Relaxed structures: C2/c BiO2(100) on Cmcm InVO4(011)

2 cells of BiO2(100) on 1 of InVO4(011), with [001] along [100]; the film is strained by +3.9% and +3.4% in the plane and −2.4% along its normal. The learned potential PET-MAD placed the film on the substrate, for up to three pairs of terminations. DFT then relaxed up to 6 Å on each side of the interface, with the rest of the substrate held and the rest of the film rigid, and the same atoms of each slab alone.

The interface (32 Bi, 14 In, 120 O and 14 V atoms), relaxed in r2SCAN+rVV10:
180
Lattice="5.7511 0 0 0 10.7321 0 0 0 56" pbc="T T F"
O 5.748 5.44 7.202
O 0.003 0.245 7.284
O 1.383 2.78 7.375
O 4.359 2.771 7.375
V 5.75 1.93 7.87
In 2.875 3.681 8.473
In 0.002 9.443 8.534
V 5.749 5.78 8.741
O 5.745 7.505 8.922
O 5.748 1.923 9.549
O 1.517 5.099 9.451
O 4.231 5.096 9.452
O 2.875 7.787 10.005
O 1.41 10.138 9.968
O 4.34 10.137 9.967
O 2.875 2.272 10.059
V 2.875 9.35 10.554
In 2.874 5.903 10.979
In 5.75 0.582 11.143
V 2.874 2.469 11.695
O 2.874 4.084 12.071
O 2.877 9.427 12.205
O 1.405 1.71 12.324
O 4.345 1.712 12.324
O 1.481 6.748 12.486
O 4.269 6.746 12.485
O 0.001 4.409 12.634
O 0.001 9.783 12.633
V 0 5.993 13.119
In 0 2.563 13.704
In 2.876 7.929 13.704
V 0 9.865 14.29
O 0 0.725 14.785
O 0 6.094 14.782
O 1.476 9.095 14.894
O 4.275 9.095 14.894
O 1.4 3.44 15.12
O 4.351 3.44 15.12
O 2.876 1.078 15.229
O 2.876 6.441 15.232
V 2.876 2.669 15.724
In 0 4.605 16.31
In 2.876 9.971 16.31
V 2.876 6.541 16.895
O 2.876 2.77 17.388
O 2.876 8.133 17.39
O 1.4 5.771 17.499
O 4.351 5.771 17.499
O 1.476 0.116 17.725
O 4.275 0.116 17.725
O 0 3.117 17.837
O 0 8.486 17.834
V 0 10.078 18.329
In 2.876 1.282 18.915
In 0 6.648 18.915
V 0 3.218 19.5
O 0 4.803 19.987
O 5.749 10.174 19.987
O 1.475 2.45 20.118
O 4.276 2.45 20.119
O 1.395 7.53 20.293
O 4.348 7.53 20.29
O 2.874 5.148 20.512
O 2.877 10.54 20.457
V 2.872 6.768 20.897
In 5.745 8.68 21.505
In 2.877 3.303 21.575
V 2.87 10.617 22.116
O 2.867 6.956 22.534
O 2.875 1.459 22.638
O 1.399 9.848 22.715
O 4.338 9.845 22.726
O 1.513 4.088 23.07
O 4.254 4.097 23.066
O 5.713 7.314 23.069
O 0.01 1.707 23.687
V 0.006 3.428 23.802
In 2.895 5.455 24.038
In 5.742 10.53 24.212
V 5.729 7.24 24.746
O 1.409 6.367 25.107
O 4.295 6.445 25.163
O 0.013 3.833 25.33
O 0.061 8.905 25.345
Bi 2.395 2.549 27.029
Bi 2.438 7.877 27.032
O 0.502 1.558 27.366
O 0.483 6.964 27.432
O 3.201 0.646 27.483
O 3.186 5.973 27.559
O 3.934 3.293 28.537
O 1.346 3.787 28.502
O 1.341 9.191 28.515
O 3.952 8.675 28.576
Bi 5.693 2.236 29.229
Bi 2.903 5.072 29.342
Bi 5.71 7.631 29.274
Bi 2.887 10.439 29.297
O 1.604 1.209 30.14
O 4.541 0.699 30.151
O 4.549 6.076 30.199
O 1.604 6.562 30.19
O 5.298 3.233 31.006
O 5.309 8.595 31.049
O 2.44 4.136 31.112
O 2.451 9.525 31.111
Bi 0.519 4.888 32.131
Bi 0.519 10.254 32.131
Bi 3.364 2.448 32.151
Bi 3.364 7.814 32.151
O 1.438 3.215 33.202
O 4.309 4.122 33.205
O 1.438 8.581 33.202
O 4.309 9.488 33.205
O 2.116 0.699 34.143
O 2.116 6.065 34.143
O 4.99 1.283 34.153
O 4.99 6.649 34.153
Bi 0.922 2.328 35
Bi 3.797 5.011 35.002
Bi 0.922 7.694 35
Bi 3.797 10.377 35.002
O 2.601 3.377 35.852
O 5.473 3.95 35.857
O 2.601 8.743 35.852
O 5.473 9.316 35.857
O 3.285 0.539 36.797
O 0.403 1.432 36.795
O 3.285 5.905 36.797
O 0.403 6.798 36.795
Bi 4.241 2.205 37.852
Bi 1.336 5.131 37.872
Bi 4.241 7.571 37.852
Bi 1.336 10.497 37.872
O 5.16 0.532 38.922
O 2.28 1.439 38.926
O 5.16 5.898 38.922
O 2.28 6.805 38.926
O 0.087 3.382 39.864
O 2.961 3.966 39.874
O 0.087 8.748 39.864
O 2.961 9.332 39.874
Bi 1.768 2.328 40.723
Bi 4.644 5.011 40.721
Bi 1.768 7.694 40.723
Bi 4.644 10.377 40.721
O 0.572 0.694 41.573
O 3.445 1.267 41.578
O 0.572 6.06 41.573
O 3.445 6.633 41.578
O 1.256 3.222 42.518
O 4.125 4.115 42.517
O 1.256 8.588 42.518
O 4.125 9.481 42.517
Bi 5.058 2.448 43.593
Bi 2.212 4.888 43.573
Bi 5.058 7.814 43.593
Bi 2.212 10.254 43.573
O 3.126 3.192 44.622
O 3.126 8.558 44.622
O 0.265 4.114 44.703
O 0.265 9.48 44.703
O 3.943 0.768 45.536
O 3.943 6.134 45.536
O 0.995 1.289 45.56
O 0.995 6.655 45.56
Bi 2.665 2.269 46.413
Bi 2.665 7.635 46.413
Bi 5.598 5.089 46.468
Bi 5.598 10.455 46.468
O 4.214 3.519 47.234
O 1.63 4.055 47.178
O 4.214 8.886 47.234
O 1.63 9.421 47.178
O 2.365 1.348 48.21
O 2.365 6.714 48.21
O 5.063 0.384 48.313
O 5.063 5.75 48.313
Bi 3.151 4.816 48.711
Bi 3.151 10.181 48.711

The strained slab of C2/c BiO2(100) alone (32 Bi and 64 O atoms), relaxed in r2SCAN+rVV10:
96
Lattice="5.7511 0 0 0 10.7321 0 0 0 35.84" pbc="T T F"
Bi 2.389 2.527 7.095
Bi 2.389 7.893 7.094
O 0.481 1.592 7.478
O 0.481 6.958 7.478
O 3.196 0.653 7.597
O 3.195 6.02 7.597
O 3.924 3.309 8.602
O 1.334 3.817 8.559
O 3.923 8.675 8.602
O 1.335 9.182 8.559
Bi 5.685 2.251 9.317
Bi 5.685 7.617 9.318
Bi 2.88 5.08 9.377
Bi 2.88 10.446 9.377
O 4.53 0.707 10.243
O 1.59 1.206 10.24
O 4.53 6.073 10.244
O 1.59 6.572 10.24
O 5.28 3.241 11.082
O 5.28 8.607 11.083
O 2.423 4.148 11.166
O 2.423 9.514 11.166
Bi 3.343 2.455 12.21
Bi 0.497 4.895 12.19
Bi 3.343 7.821 12.21
Bi 0.497 10.261 12.19
O 1.416 3.222 13.26
O 4.287 4.128 13.264
O 1.416 8.588 13.26
O 4.287 9.494 13.264
O 2.095 0.706 14.201
O 4.968 1.289 14.212
O 2.095 6.072 14.201
O 4.968 6.655 14.212
Bi 0.901 2.334 15.059
Bi 3.775 5.017 15.061
Bi 0.901 7.7 15.059
Bi 3.775 10.383 15.061
O 2.579 3.383 15.911
O 5.452 3.957 15.915
O 2.579 8.749 15.911
O 5.452 9.323 15.915
O 3.263 0.546 16.855
O 0.381 1.438 16.854
O 3.263 5.912 16.855
O 0.381 6.804 16.854
Bi 4.219 2.212 17.911
Bi 1.314 5.138 17.931
Bi 4.219 7.578 17.911
Bi 1.314 10.504 17.931
O 5.138 0.539 18.981
O 2.259 1.445 18.984
O 5.138 5.905 18.981
O 2.259 6.811 18.984
O 0.066 3.389 19.922
O 2.939 3.972 19.933
O 0.066 8.755 19.922
O 2.939 9.338 19.933
Bi 1.746 2.334 20.782
Bi 4.623 5.017 20.78
Bi 1.746 7.7 20.782
Bi 4.623 10.383 20.78
O 0.551 0.7 21.632
O 3.423 1.274 21.636
O 0.551 6.066 21.632
O 3.423 6.64 21.636
O 1.234 3.229 22.576
O 4.104 4.121 22.575
O 1.234 8.595 22.576
O 4.104 9.487 22.575
Bi 2.191 4.895 23.632
Bi 2.191 10.261 23.632
Bi 5.036 2.455 23.652
Bi 5.036 7.821 23.652
O 3.104 3.199 24.68
O 3.104 8.565 24.68
O 0.243 4.12 24.762
O 0.243 9.486 24.762
O 3.922 0.774 25.595
O 0.973 1.295 25.619
O 3.922 6.141 25.595
O 0.973 6.661 25.619
Bi 2.643 2.275 26.471
Bi 5.576 5.096 26.526
Bi 2.643 7.641 26.471
Bi 5.576 10.462 26.526
O 1.608 4.062 27.237
O 1.608 9.428 27.237
O 4.192 3.526 27.293
O 4.192 8.892 27.293
O 2.343 1.355 28.269
O 2.343 6.721 28.269
O 5.041 0.39 28.372
O 5.041 5.756 28.372
Bi 3.13 4.822 28.77
Bi 3.13 10.188 28.77
